Relaxed structures from a DFT study of these cases:
- an O vacancy with added S near the interface of amorphous Al2O3 on amorphous InGaZnO4
- an O vacancy near the interface of amorphous Al2O3 on amorphous InGaZnO4

They can include metastable forms and reference structures, such as a clean host or a free molecule. Learned potentials proposed many of the starting structures, and made any amorphous part.

A periodic cell (Al52Ga20In20O157SZn20, charge +1, net moment 1 μB), relaxed in r2SCAN:
270
Lattice="11 0 0 0 11 0 0 0 25.6374" pbc="T T T"
O 7.561 9.463 0.214
O 0.288 9.894 0.246
Ga 8.309 3.711 0.306
In 2.556 3.894 0.464
O 5.681 7.167 0.648
Zn 6.953 0.24 0.683
Zn 3.567 0.496 0.686
Ga 5.779 5.293 0.995
In 9.4 9.074 1.036
O 5.881 3.205 1.147
O 8.945 5.296 1.112
In 3.559 7.478 1.093
O 1.381 7.682 1.142
In 10.919 6.125 1.166
O 3.897 5.268 1.416
O 3.091 2.181 1.636
O 9.079 2.623 1.611
Zn 10.974 2.876 1.635
O 3.338 9.77 1.603
O 0.416 0.959 1.735
Zn 1.457 9.607 1.855
O 0.911 4.456 2.173
O 5.799 0.284 2.338
O 8.771 10.602 2.424
O 9.586 7.538 2.535
Ga 5.784 2.115 2.562
O 6.356 5.485 2.839
Zn 8.44 5.77 2.99
Ga 10.343 0.296 3.054
O 4.207 7.596 3.095
Zn 4.512 4.732 3.321
Ga 2.809 2.001 3.429
Zn 8.809 2.875 3.503
O 0.362 9.722 3.493
In 4.245 9.81 3.507
O 0.967 6.72 3.729
O 7.128 2.078 3.829
O 4.562 2.765 3.843
Ga 1.197 4.867 3.974
Ga 10.663 7.993 3.978
O 2.901 0.339 4.135
In 7.322 10.86 4.074
O 9.413 4.523 4.241
In 5.997 7.18 4.235
Zn 2.789 7.112 4.338
O 6.046 9.248 4.32
O 1.588 2.971 4.375
O 10.083 1.445 4.468
O 3.081 5.17 4.514
O 7.874 6.766 5.047
Zn 1.564 10.216 5.027
O 2.909 8.849 5.129
Ga 5.71 2.413 5.437
O 8.689 10.029 5.462
Zn 10.973 2.984 5.65
O 6.349 4.114 5.729
O 6.401 0.761 5.82
O 10.575 8.114 5.786
O 0.775 4.877 5.892
In 8.345 4.843 6.038
O 4.888 6.848 6.014
In 2.692 3.913 6.256
In 9.68 0.562 6.413
O 4.091 2.277 6.528
In 8.582 8.17 6.552
Zn 0.296 6.538 6.711
O 0.746 10.742 6.711
O 9.33 2.79 6.795
Zn 5.343 5.308 7.025
In 3.811 8.306 6.959
Zn 2.681 0.902 7.1
O 1.327 2.456 7.136
O 4.085 10.391 7.315
O 9.441 6.205 7.376
O 1.693 7.698 7.612
In 6.319 10.816 7.622
O 7.009 8.804 7.794
O 3.829 4.457 7.923
Ga 0.75 9.311 7.9
O 8.443 0.428 8.114
Ga 4.394 2.713 8.492
O 6.042 1.806 8.58
In 8.101 2.52 8.581
S 6.984 4.757 8.566
O 10.084 9.068 8.687
In 0.41 3.01 8.912
O 3.275 1.183 9.105
O 4.156 8.347 9.068
Zn 9.005 5.576 9.189
O 5.598 6.268 9.236
Ga 3.848 10.234 9.222
O 1.914 9.742 9.352
O 10.966 1.083 9.541
O 9.611 3.751 9.627
Zn 2.217 7.595 9.58
In 6.318 8.219 9.697
O 5.683 10.396 9.801
In 9.361 10.912 9.975
O 1.806 3.905 10.072
Zn 1.636 0.45 10.188
Ga 10.005 7.969 10.232
O 4.561 3.408 10.326
O 0.418 6.842 10.342
O 8.327 7.136 10.274
Ga 4.604 5.263 10.439
Zn 6.095 1.275 10.522
O 8.075 1.511 10.577
O 3.145 6.439 10.816
Ga 2.962 2.949 11.231
O 9.814 9.432 11.37
In 1.256 5.317 11.641
O 2.196 1.374 11.724
In 9.214 2.817 11.779
O 3.397 9.388 11.831
O 5.447 5.948 12.011
Zn 7.565 6.298 11.992
Ga 4.236 7.546 11.979
O 5.915 8.506 11.957
O 5.223 1.256 12.216
O 10.982 3.685 12.275
O 8.166 4.551 12.386
Zn 5.007 10.358 12.41
O 2.941 4.229 12.522
O 10.14 1.065 12.786
Ga 0.958 1.264 13.073
O 8.33 7.783 13.23
Ga 9.829 8.974 13.171
Ga 2.313 9.127 13.339
O 0.574 8.275 13.421
Zn 4.391 4.928 13.483
O 3.294 7.371 13.52
Ga 5.957 2.056 13.672
O 7.817 2.192 13.729
O 0.66 5.612 13.671
Ga 6.717 8.462 13.777
O 1.553 10.752 13.927
O 5.918 3.858 14.006
Al 0.094 4.003 14.074
Al 7.785 4.082 14.05
O 6.264 10.217 14.054
O 1.04 2.532 14.345
Al 0.682 6.997 14.671
O 9.528 9.949 14.67
In 9.325 1.077 14.809
O 9.464 3.806 14.842
O 7.504 5.605 15.029
O 3.174 9.261 15.104
O 5.769 7.63 15.223
Al 3.689 7.535 15.339
O 5.335 1.472 15.356
O 4.165 5.72 15.357
O 10.245 7.251 15.639
Al 2 10.455 15.663
Al 6.193 10.95 15.665
O 3.104 3.429 15.837
Al 5.869 5.711 15.834
O 2.017 6.804 15.762
Al 1.445 2.538 16.093
O 0.692 4.28 16.099
Al 2.481 5.072 16.095
Al 8.675 6.508 16.057
O 7.829 0.335 16.219
Al 9.877 8.987 16.152
O 2.294 1.019 16.315
Al 4.626 2.778 16.41
O 8.217 8.255 16.375
O 0.538 9.665 16.377
O 10.567 1.881 16.474
Al 9.851 3.584 16.67
O 5.782 4.113 16.765
O 5.56 9.768 16.796
Al 6.545 8.238 16.939
O 8.105 2.811 17.241
O 8.951 5.151 17.194
O 3.994 7.681 17.303
O 6.674 6.407 17.369
Al 7.31 4.322 17.624
O 2.774 10.184 17.709
Al 7.915 1.158 17.78
O 4.332 1.953 17.928
O 2.551 5.225 17.866
Al 4.23 9.324 17.861
Al 2.671 1.074 18.15
O 1.567 2.591 18.068
Al 1.038 9.597 18.086
Al 2.762 6.891 18.34
O 10.342 3.519 18.502
O 10.193 9.1 18.498
Al 10.908 1.795 18.641
Al 1.176 4.317 18.637
O 1.401 7.964 18.581
O 6.506 0.539 18.655
O 6.762 8.514 18.721
O 0.892 0.211 18.834
O 9.344 0.812 18.751
O 0.138 5.76 18.879
Al 7.224 6.797 19.149
Al 9.479 5.056 19.208
O 7.488 4.75 19.33
O 8.963 6.847 19.331
Al 10.716 7.446 19.266
Al 5.145 1.526 19.473
O 4.575 9.356 19.648
Al 9.498 10.295 19.64
Al 6.404 9.979 19.8
O 3.366 0.909 19.891
O 3.481 6.75 19.953
O 1.889 4.25 20.347
O 5.972 6.398 20.355
O 0.459 1.917 20.452
O 6.014 2.81 20.455
O 8.017 10.175 20.514
Al 0.988 0.202 20.719
Al 6.177 4.629 20.775
Al 4.863 7.771 20.751
O 5.592 0.362 20.888
O 9.793 4.714 20.937
O 2.093 9.768 20.854
Al 3.777 10.492 20.945
O 0.124 7.485 20.999
Al 2.967 5.479 21.057
O 10.469 10.348 21.071
Al 1.312 3.003 21.475
O 6.218 8.784 21.477
O 4.396 4.577 21.632
Al 6.615 1.663 21.818
Al 0.072 5.788 21.808
Al 1.685 8.174 21.769
O 3.625 8.231 22.02
Al 7.614 9.616 22.14
O 8.286 2.333 22.247
O 1.839 6.278 22.159
O 7.216 4.848 22.286
Al 8.899 4.181 22.381
O 1.01 0.465 22.538
O 2.703 2.458 22.508
O 0.442 3.971 22.638
O 3.882 10.934 22.758
Al 4.157 3.374 22.91
Al 10.629 10.229 22.866
O 7.008 0.099 23.02
O 9.081 9.072 22.994
O 5.623 2.399 23.126
O 9.802 5.932 23.093
Al 2.482 0.851 23.309
O 0.788 8.849 23.282
O 5.041 6.42 23.623
Al 4.146 7.883 23.643
Al 6.603 5.754 23.679
Al 5.362 10.812 23.737
Al 9.288 7.454 23.759
Al 8.716 1.699 23.863
O 10.017 0.518 24.193
O 9.329 3.525 24.211
O 7.588 7.16 24.192
Al 0.108 3.933 24.329
O 5.347 9.11 24.257
O 4.076 3.488 24.684
O 2.832 7.993 24.784
O 2.165 0.522 24.972
Al 5.72 2.615 25.007
Al 1.048 8.371 25.017
O 6.725 4.602 25.067
O 5.202 0.796 25.225
O 7.514 1.936 25.171
O 1.006 5.145 25.221
O 10.267 7.647 25.233
Al 6.549 8.207 25.192
O 0.614 2.575 25.346
Al 0.458 0.729 25.501

A periodic cell (Al52Ga20In20O157SZn20, charge +2), relaxed in r2SCAN:
270
Lattice="11 0 0 0 11 0 0 0 25.6374" pbc="T T T"
O 7.566 9.491 0.237
Ga 8.318 3.717 0.27
O 0.31 9.928 0.274
In 2.561 3.912 0.438
Zn 6.947 0.275 0.664
Zn 3.579 0.543 0.687
O 5.722 7.193 0.677
Ga 5.798 5.307 0.96
O 8.972 5.313 1.044
In 9.414 9.104 1.038
O 5.932 3.251 1.145
In 10.943 6.154 1.141
In 3.579 7.513 1.066
O 1.4 7.708 1.147
O 3.913 5.296 1.374
O 3.176 2.244 1.65
O 9.089 2.636 1.587
Zn 10.988 2.913 1.626
O 3.362 9.821 1.601
O 0.459 1.004 1.755
Zn 1.485 9.611 1.879
O 0.922 4.495 2.176
O 5.88 0.389 2.357
O 9.609 7.559 2.545
O 8.839 10.624 2.452
Ga 5.852 2.209 2.595
O 6.375 5.481 2.829
Zn 8.467 5.786 2.886
Ga 10.421 0.295 3.076
O 4.182 7.617 3.066
Zn 4.423 4.801 3.248
Ga 2.903 2.048 3.434
Zn 8.898 2.847 3.476
In 4.267 9.841 3.497
O 0.433 9.741 3.553
O 0.984 6.749 3.801
O 7.176 2.175 3.917
O 4.648 2.866 3.906
Ga 1.154 4.886 3.99
Ga 10.681 8.026 4.005
O 2.989 0.397 4.147
O 9.511 4.553 4.098
In 6.06 7.24 4.066
In 7.369 10.885 4.053
O 6.114 9.268 4.157
O 1.649 2.987 4.351
Zn 2.813 7.165 4.373
O 10.099 1.426 4.505
O 3.058 5.208 4.518
O 7.849 6.742 5.063
Zn 1.666 10.341 5.103
O 2.966 8.922 5.155
Ga 5.853 2.416 5.457
O 8.672 9.981 5.454
Zn 0.169 2.754 5.647
O 6.339 0.681 5.797
O 4.91 7.005 5.833
O 10.517 8.019 5.817
O 0.72 4.783 5.909
In 8.578 4.885 5.899
O 6.691 3.964 6.141
In 2.721 3.971 6.262
In 9.704 0.437 6.461
O 4.287 2.469 6.645
In 8.55 8.15 6.58
Zn 5.5 5.512 6.734
Zn 0.305 6.473 6.716
O 0.664 10.639 6.71
O 9.622 2.646 6.977
In 3.826 8.334 6.982
O 1.541 2.373 7.141
Zn 3.012 1.077 7.443
O 9.413 6.085 7.404
O 4.08 10.404 7.495
O 1.728 7.62 7.559
In 6.275 10.777 7.648
O 3.909 4.833 7.713
O 6.941 8.713 7.802
Ga 0.731 9.211 7.871
O 8.372 0.325 8.102
Ga 4.89 3.307 8.298
O 6.151 1.9 8.517
In 8.15 2.441 8.57
O 10.039 8.941 8.614
S 6.634 5.084 8.683
In 0.29 2.885 8.766
O 4.241 8.223 9.083
Zn 8.941 5.505 9.209
O 10.888 0.956 9.434
O 1.86 9.539 9.377
O 3.255 1 9.462
Zn 2.206 7.436 9.525
Ga 3.82 10.101 9.454
O 9.501 3.698 9.604
In 6.331 8.177 9.747
O 5.725 10.373 9.827
O 1.746 3.72 9.931
O 5.902 5.929 9.885
In 9.267 10.835 9.968
O 4.609 3.341 10.148
Zn 1.469 0.227 10.225
O 0.377 6.676 10.236
Ga 10.017 7.877 10.177
O 8.317 7.077 10.267
Zn 6.014 1.313 10.459
O 8.03 1.463 10.574
Ga 2.98 2.578 10.839
O 3.12 6.402 10.859
Ga 4.452 5.02 10.966
O 9.81 9.356 11.303
In 1.274 5.134 11.517
O 2.011 1.281 11.698
In 9.121 2.774 11.817
O 3.412 9.418 11.764
O 5.888 8.446 11.947
Zn 7.448 6.26 12.019
Ga 4.184 7.516 12.042
O 5.186 1.245 12.184
O 3.181 4.05 12.152
O 10.844 3.765 12.255
O 7.992 4.484 12.343
O 5.306 5.942 12.361
Zn 5.051 10.339 12.382
O 10.083 1.061 12.791
Ga 0.894 1.247 13.105
Ga 9.798 8.903 13.105
O 8.281 7.74 13.193
O 0.561 8.257 13.298
Ga 2.296 9.194 13.314
O 3.178 7.467 13.542
O 0.945 5.516 13.62
Ga 5.922 1.992 13.669
O 7.785 2.177 13.746
Zn 4.17 4.688 13.695
Ga 6.689 8.429 13.788
O 5.835 3.773 14.044
Al 0.067 4.038 14.049
Al 7.694 4.067 14.049
O 6.257 10.201 14.04
O 1.476 10.738 13.969
O 1.049 2.588 14.283
Al 0.753 6.971 14.524
O 9.49 9.907 14.583
In 9.277 1.027 14.805
O 9.424 3.916 14.794
O 7.419 5.601 15.005
O 3.183 9.324 15.106
O 5.748 7.646 15.241
O 5.292 1.437 15.361
O 4.1 5.761 15.36
O 10.238 7.199 15.416
Al 3.63 7.582 15.36
Al 1.976 10.452 15.709
Al 6.164 10.929 15.666
O 3.086 3.47 15.766
O 1.956 6.852 15.772
Al 5.811 5.763 15.856
Al 8.7 6.454 15.937
Al 9.886 8.919 16.008
Al 1.397 2.557 16.053
O 0.653 4.3 16.066
Al 2.407 5.109 16.095
O 7.807 0.31 16.215
O 2.246 1.047 16.299
O 10.521 1.912 16.375
Al 4.601 2.791 16.389
O 8.258 8.189 16.354
O 0.482 9.644 16.386
Al 9.808 3.602 16.638
O 5.738 4.14 16.76
O 5.559 9.752 16.808
Al 6.583 8.243 16.953
O 8.068 2.83 17.193
O 8.924 5.176 17.159
O 3.944 7.695 17.293
O 6.616 6.422 17.394
Al 7.281 4.352 17.603
O 2.729 10.192 17.674
Al 7.898 1.178 17.762
Al 4.197 9.336 17.845
O 4.289 1.978 17.912
O 2.514 5.238 17.857
O 1.524 2.615 18.044
Al 2.631 1.093 18.138
Al 0.977 9.597 18.111
Al 2.736 6.901 18.347
O 10.302 3.531 18.479
O 6.485 0.568 18.638
Al 1.156 4.333 18.649
O 1.383 7.971 18.603
O 10.202 9.113 18.604
O 9.332 0.842 18.738
Al 10.89 1.825 18.681
O 6.802 8.541 18.723
O 0.879 0.239 18.832
O 0.118 5.767 18.899
Al 9.459 5.062 19.223
Al 7.222 6.814 19.151
O 7.484 4.748 19.318
Al 10.696 7.458 19.308
O 8.952 6.843 19.362
Al 5.118 1.546 19.456
O 4.568 9.367 19.626
Al 9.483 10.336 19.663
Al 6.396 10.003 19.788
O 3.344 0.916 19.876
O 3.483 6.758 19.944
O 1.902 4.262 20.341
O 5.993 2.825 20.445
O 5.972 6.415 20.354
O 0.46 1.946 20.46
O 7.997 10.235 20.524
Al 0.988 0.224 20.726
Al 4.861 7.787 20.737
Al 6.172 4.643 20.763
O 5.57 0.378 20.875
O 9.797 4.71 20.949
O 2.081 9.782 20.854
Al 3.771 10.502 20.939
O 0.111 7.493 21.035
Al 2.971 5.497 21.057
O 10.453 10.408 21.093
Al 1.332 3.022 21.48
O 6.215 8.803 21.466
O 4.404 4.604 21.639
Al 6.606 1.673 21.798
Al 0.078 5.791 21.825
Al 1.68 8.189 21.775
O 3.63 8.252 22.01
Al 7.611 9.634 22.137
O 8.278 2.341 22.231
O 1.849 6.299 22.16
O 7.213 4.867 22.273
Al 8.883 4.179 22.374
O 1.019 0.495 22.544
O 2.722 2.473 22.504
O 0.48 4 22.64
O 3.883 10.943 22.759
Al 4.17 3.393 22.905
Al 10.631 10.258 22.875
O 7.01 0.119 23.019
O 9.082 9.094 22.994
O 5.628 2.41 23.119
O 9.815 5.937 23.117
Al 2.494 0.871 23.311
O 0.793 8.882 23.29
Al 4.156 7.918 23.633
Al 6.612 5.786 23.659
O 5.048 6.453 23.653
Al 5.365 10.836 23.735
Al 8.712 1.696 23.842
Al 9.302 7.475 23.754
O 10.025 0.536 24.205
O 9.339 3.524 24.188
O 7.598 7.186 24.187
Al 0.109 3.963 24.32
O 5.36 9.135 24.263
O 4.094 3.507 24.683
O 2.842 8.037 24.78
O 2.178 0.565 24.98
Al 5.734 2.637 24.995
O 6.737 4.62 25.037
Al 1.059 8.413 25.02
O 5.211 0.822 25.225
O 7.521 1.958 25.157
O 1.023 5.17 25.211
O 10.28 7.684 25.235
Al 6.566 8.232 25.193
O 0.626 2.61 25.351
Al 0.471 0.758 25.511

A periodic cell (Al52Ga20In20O157SZn20, charge +1, net moment 1 μB), relaxed in r2SCAN:
270
Lattice="11 0 0 0 11 0 0 0 25.6374" pbc="T T T"
O 7.563 9.465 0.205
O 0.298 9.902 0.241
Ga 8.322 3.707 0.277
In 2.562 3.897 0.466
O 5.689 7.17 0.639
Zn 6.958 0.235 0.696
Zn 3.575 0.493 0.683
Ga 5.78 5.294 0.987
O 8.973 5.314 1.021
In 9.408 9.091 1.013
O 5.885 3.211 1.144
In 3.58 7.492 1.093
O 1.402 7.693 1.144
In 10.95 6.133 1.159
O 3.906 5.277 1.419
O 3.119 2.18 1.638
O 9.083 2.655 1.613
Zn 10.979 2.889 1.63
O 3.328 9.774 1.614
O 0.404 0.967 1.731
Zn 1.444 9.612 1.861
O 0.937 4.46 2.158
O 5.773 0.267 2.345
O 8.749 10.611 2.415
Ga 5.779 2.104 2.544
O 9.578 7.554 2.501
O 6.375 5.525 2.833
Zn 8.413 5.817 2.844
Ga 10.317 0.318 3.048
O 4.239 7.599 3.111
Zn 4.516 4.762 3.322
Ga 2.844 2.021 3.43
Zn 8.816 2.893 3.512
O 0.336 9.737 3.486
In 4.245 9.832 3.503
O 0.92 6.712 3.702
O 7.15 2.035 3.781
O 4.596 2.791 3.843
Ga 1.148 4.861 3.985
Ga 10.623 8.003 3.973
O 9.488 4.597 4.091
In 7.327 10.85 4.101
O 2.929 0.379 4.186
O 1.604 2.988 4.336
Zn 2.737 7.132 4.256
In 5.987 7.194 4.324
O 5.999 9.287 4.424
O 10.067 1.461 4.473
O 3.067 5.204 4.502
O 7.928 6.928 5.014
Zn 1.535 10.26 5.013
O 2.861 8.866 5.06
Ga 5.796 2.444 5.415
O 6.543 4.148 5.412
O 8.723 10.02 5.452
Zn 0.163 2.82 5.67
O 10.595 8.1 5.777
O 6.548 0.841 5.894
O 0.77 4.864 5.913
In 8.544 5.081 5.851
O 4.873 6.869 6.107
In 2.79 4.036 6.286
In 9.714 0.502 6.459
O 4.247 2.415 6.546
In 8.639 8.239 6.641
Zn 0.343 6.554 6.735
O 0.738 10.726 6.709
In 3.749 8.403 6.885
Zn 2.835 0.988 7.07
O 1.544 2.476 7.128
O 9.75 2.575 7.052
O 4.106 10.456 7.287
O 9.477 6.277 7.421
Zn 5.206 5.817 7.645
O 1.713 7.722 7.606
S 7.056 4.446 7.702
In 6.327 10.805 7.652
O 6.987 8.774 7.818
Ga 0.767 9.324 7.92
O 3.804 4.53 8.022
O 8.425 0.325 8.151
Ga 4.454 2.776 8.518
In 8.135 2.406 8.586
O 6.058 1.79 8.669
O 10.085 9.028 8.658
In 0.287 3.007 8.767
O 4.141 8.348 8.978
O 3.329 1.213 9.126
Zn 8.735 5.504 9.093
Ga 3.841 10.248 9.216
O 1.928 9.782 9.349
O 10.926 1.094 9.524
O 5.778 6.19 9.473
O 9.458 3.767 9.628
Zn 2.267 7.599 9.586
In 6.259 8.203 9.725
O 5.659 10.36 9.813
O 1.685 3.846 10.019
In 9.372 10.875 10.024
Zn 1.628 0.528 10.121
O 8.33 7.036 10.243
Ga 9.998 7.88 10.178
O 0.49 6.875 10.345
O 4.577 3.42 10.351
Zn 6.088 1.231 10.567
O 8.073 1.46 10.605
Ga 4.66 5.259 10.596
O 3.183 6.447 10.837
Ga 2.914 2.942 11.143
O 9.776 9.338 11.339
In 1.238 5.302 11.605
O 2.192 1.366 11.711
In 9.19 2.814 11.773
O 3.386 9.366 11.852
Zn 7.537 6.275 12.005
Ga 4.219 7.529 12.05
O 5.897 8.492 11.982
O 5.22 1.219 12.25
O 5.428 5.944 12.186
O 10.933 3.716 12.269
O 2.941 4.224 12.439
O 8.092 4.509 12.384
Zn 4.982 10.332 12.449
O 10.14 1.053 12.762
Ga 0.958 1.256 13.061
Ga 9.809 8.92 13.145
O 8.307 7.741 13.231
Ga 2.287 9.124 13.349
O 0.557 8.261 13.42
Zn 4.326 4.846 13.548
O 3.234 7.369 13.56
Ga 5.954 2.014 13.701
O 0.717 5.589 13.672
O 7.813 2.171 13.754
Ga 6.703 8.435 13.794
O 1.53 10.748 13.938
O 5.886 3.808 14.05
Al 0.077 4.004 14.06
Al 7.753 4.06 14.063
O 6.262 10.193 14.078
O 1.029 2.536 14.326
O 9.504 9.923 14.627
Al 0.692 6.98 14.662
In 9.325 1.048 14.796
O 9.451 3.832 14.836
O 7.472 5.585 15.039
O 3.155 9.261 15.123
O 5.752 7.616 15.242
O 5.33 1.443 15.387
O 4.137 5.712 15.375
Al 3.66 7.531 15.363
O 10.23 7.23 15.6
Al 1.977 10.447 15.676
Al 6.197 10.928 15.688
O 3.093 3.42 15.828
O 1.99 6.802 15.801
Al 5.844 5.708 15.852
Al 8.669 6.484 16.04
Al 1.425 2.529 16.082
O 0.68 4.27 16.11
Al 2.459 5.063 16.108
Al 9.859 8.966 16.1
O 7.84 0.306 16.229
O 2.272 1.014 16.318
O 10.55 1.877 16.449
Al 4.615 2.768 16.416
O 8.211 8.233 16.372
O 0.501 9.66 16.384
Al 9.838 3.578 16.664
O 5.76 4.109 16.787
O 5.554 9.752 16.816
Al 6.54 8.223 16.952
O 8.091 2.806 17.23
O 8.941 5.147 17.197
O 3.98 7.673 17.312
O 6.658 6.397 17.386
Al 7.299 4.318 17.626
O 2.749 10.175 17.711
Al 7.914 1.154 17.779
O 4.311 1.945 17.934
O 2.546 5.21 17.877
Al 4.209 9.319 17.864
O 1.55 2.582 18.07
Al 1.008 9.586 18.097
Al 2.653 1.066 18.153
Al 2.747 6.881 18.343
O 10.328 3.51 18.501
O 10.194 9.092 18.546
Al 1.167 4.308 18.641
O 1.391 7.956 18.591
O 6.501 0.539 18.654
Al 10.901 1.794 18.66
O 6.771 8.508 18.731
O 0.881 0.208 18.842
O 9.339 0.815 18.759
O 0.133 5.751 18.89
Al 9.473 5.046 19.214
Al 7.223 6.79 19.156
O 7.485 4.736 19.336
O 8.959 6.832 19.347
Al 10.708 7.438 19.284
Al 5.132 1.519 19.473
O 4.573 9.35 19.646
Al 9.494 10.3 19.655
Al 6.402 9.976 19.798
O 3.354 0.897 19.898
O 3.48 6.745 19.953
O 1.893 4.244 20.347
O 5.971 6.391 20.36
O 0.458 1.916 20.462
O 6.002 2.803 20.455
O 8.011 10.182 20.521
Al 0.989 0.199 20.726
Al 4.864 7.766 20.747
Al 6.174 4.621 20.773
O 5.586 0.355 20.889
O 9.795 4.7 20.943
O 2.086 9.76 20.857
O 0.119 7.474 21.015
Al 3.773 10.478 20.951
Al 2.97 5.474 21.056
O 10.463 10.36 21.087
Al 1.322 2.999 21.478
O 6.219 8.779 21.479
O 4.399 4.574 21.636
Al 6.611 1.656 21.81
Al 0.079 5.774 21.814
Al 1.684 8.167 21.77
O 3.629 8.236 22.016
Al 7.616 9.61 22.142
O 8.281 2.323 22.237
O 1.847 6.277 22.16
O 7.215 4.84 22.284
Al 8.894 4.166 22.377
O 1.015 0.464 22.546
O 2.712 2.452 22.509
O 0.464 3.975 22.638
O 3.885 10.928 22.764
Al 4.161 3.371 22.912
Al 10.633 10.227 22.873
O 7.018 0.098 23.024
O 9.085 9.066 22.998
O 5.624 2.39 23.128
O 9.812 5.918 23.104
Al 2.488 0.849 23.312
O 0.797 8.851 23.282
O 5.048 6.426 23.622
Al 4.154 7.889 23.637
Al 6.608 5.754 23.672
Al 5.369 10.816 23.738
Al 9.301 7.446 23.758
Al 8.708 1.681 23.851
O 10.017 0.514 24.197
O 9.336 3.509 24.192
O 7.597 7.156 24.187
Al 0.112 3.943 24.324
O 5.355 9.113 24.253
O 4.082 3.489 24.686
O 2.846 8.004 24.785
O 2.171 0.53 24.978
Al 5.726 2.616 25.006
Al 1.062 8.378 25.013
O 6.724 4.599 25.059
O 5.212 0.795 25.231
O 7.52 1.935 25.171
O 1.024 5.151 25.21
O 10.288 7.654 25.227
Al 6.558 8.206 25.18
O 0.619 2.584 25.342
Al 0.461 0.739 25.498
